Relaxed structures: MnS2O6F2

One point defect at a time was put into MnS2O6F2: Mn-on-S antisite; Cu interstitial. The perfect cell has 33 atoms. Its lattice was held, and the atoms relaxed.

A neutral Mn-on-S antisite in MnS2O6F2 (P-3), 33-atom cell, spin-polarized, relaxed in r2SCAN+rVV10:
{"group": "R3", "cell": {"a": 8.831, "c": 19.998}, "sites": [["F", "3a", 0, 0, 0.1777], ["F", "3a", 0, 0, 0.4953], ["F", "3a", 0, 0, 0.845], ["F", "9b", 0.0129, 0.3374, 0.1565], ["Mn", "3a", 0, 0, 0.5816], ["Mn", "9b", 0.0033, 0.6733, 0.666], ["O", "9b", 0.0714, 0.889, 0.2726], ["O", "9b", 0.0751, 0.8716, 0.6075], ["O", "9b", 0.0791, 0.8958, 0.9403], ["O", "9b", 0.1781, 0.3985, 0.3961], ["O", "9b", 0.1833, 0.3983, 0.0584], ["O", "9b", 0.1839, 0.4042, 0.731], ["S", "3a", 0, 0, 0.2556], ["S", "3a", 0, 0, 0.9229], ["S", "9b", 0.0006, 0.3378, 0.7455]]}

A neutral Mn-on-S antisite in MnS2O6F2 (P-3), 33-atom cell, spin-polarized, relaxed in rVV10:
{"group": "R3", "cell": {"a": 8.934, "c": 20.124}, "sites": [["F", "3a", 0, 0, 0.176], ["F", "3a", 0, 0, 0.494], ["F", "3a", 0, 0, 0.8429], ["F", "9b", 0.0123, 0.3373, 0.1583], ["Mn", "3a", 0, 0, 0.5812], ["Mn", "9b", 0.0029, 0.6632, 0.3326], ["O", "9b", 0.0712, 0.8679, 0.6074], ["O", "9b", 0.0716, 0.8886, 0.2724], ["O", "9b", 0.0798, 0.8959, 0.9397], ["O", "9b", 0.1786, 0.3985, 0.3963], ["O", "9b", 0.1835, 0.3977, 0.0588], ["O", "9b", 0.1847, 0.404, 0.7314], ["S", "3a", 0, 0, 0.2555], ["S", "3a", 0, 0, 0.9224], ["S", "9b", 0.0008, 0.3377, 0.7458]]}

A neutral Cu interstitial in MnS2O6F2 (P-3), 33-atom cell, spin-polarized, relaxed in r2SCAN+rVV10:
34
Lattice="5.0985 0 6.6661 -2.5492 4.4154 6.6661 -2.5492 -4.4154 6.6661" pbc="T T T"
O 3.312 0.271 5.071
O -1.514 -3.191 5.336
O -1.992 2.719 5.39
O 1.076 1.188 5.469
O 0.433 -1.73 5.62
O -1.652 0.327 5.745
Mn 0.066 0.006 7.066
O -1.38 -1.756 7.71
O 2.087 -0.353 7.687
O -0.573 2.005 7.898
S -2.766 -1.743 8.164
S 2.766 -1.52 8.2
S 0.112 3.075 8.581
Cu -0.168 -2.638 9.316
F 0.164 -0.807 9.334
F -2.657 -1.749 9.728
F 2.813 -1.377 9.745
F 0.128 2.633 10.064
F 2.675 1.179 10.335
F -2.423 1.403 10.318
S -0.144 -2.97 11.534
S -2.632 1.41 11.863
S 2.604 1.37 11.878
O 0.488 -1.768 12.15
O 1.194 1.22 12.174
O -1.873 0.259 12.32
Mn 2.272 4.371 13.06
Mn -0.04 -0.117 13.273
O 1.657 -2.983 14.529
O 1.617 2.869 14.487
O 1.64 -0.515 14.557
O -0.503 1.64 14.679
O -1.044 -1.18 14.908
O -3.194 -0.075 15.263

A neutral Cu interstitial in MnS2O6F2 (P-3), 33-atom cell, spin-polarized, relaxed in rVV10:
34
Lattice="5.158 0 6.708 -2.579 4.467 6.708 -2.579 -4.467 6.708" pbc="T T T"
O -2.025 2.767 5.44
O 1.1 1.15 5.557
O 0.429 -1.754 5.663
O -1.654 0.345 5.829
Mn 4.894 -0.033 6.456
Mn 0.13 0.036 7.169
O 2.198 -0.435 7.636
O -1.483 -1.838 7.711
O -0.586 1.999 7.963
S -2.862 -1.797 8.204
S 2.872 -1.585 8.237
S 0.087 3.118 8.622
F 0.143 -0.693 9.143
Cu -0.18 -2.63 9.393
F -2.726 -1.839 9.811
F 2.828 -1.392 9.817
F 0.094 2.729 10.166
F 2.706 1.178 10.409
F -2.407 1.395 10.361
S -0.161 -2.967 11.618
O 0.865 -4.075 11.837
S -2.644 1.412 11.942
S 2.64 1.387 11.99
O -4.094 1.193 12.052
O 0.384 -1.661 12.197
O 1.208 1.231 12.287
O -1.864 0.254 12.42
Mn -0.037 -0.115 13.406
O 1.557 -3.025 14.592
O 1.73 2.881 14.632
O 1.609 -0.526 14.693
O -0.412 1.593 14.774
O -1.07 -1.203 15.006
O -3.267 -0.078 15.286
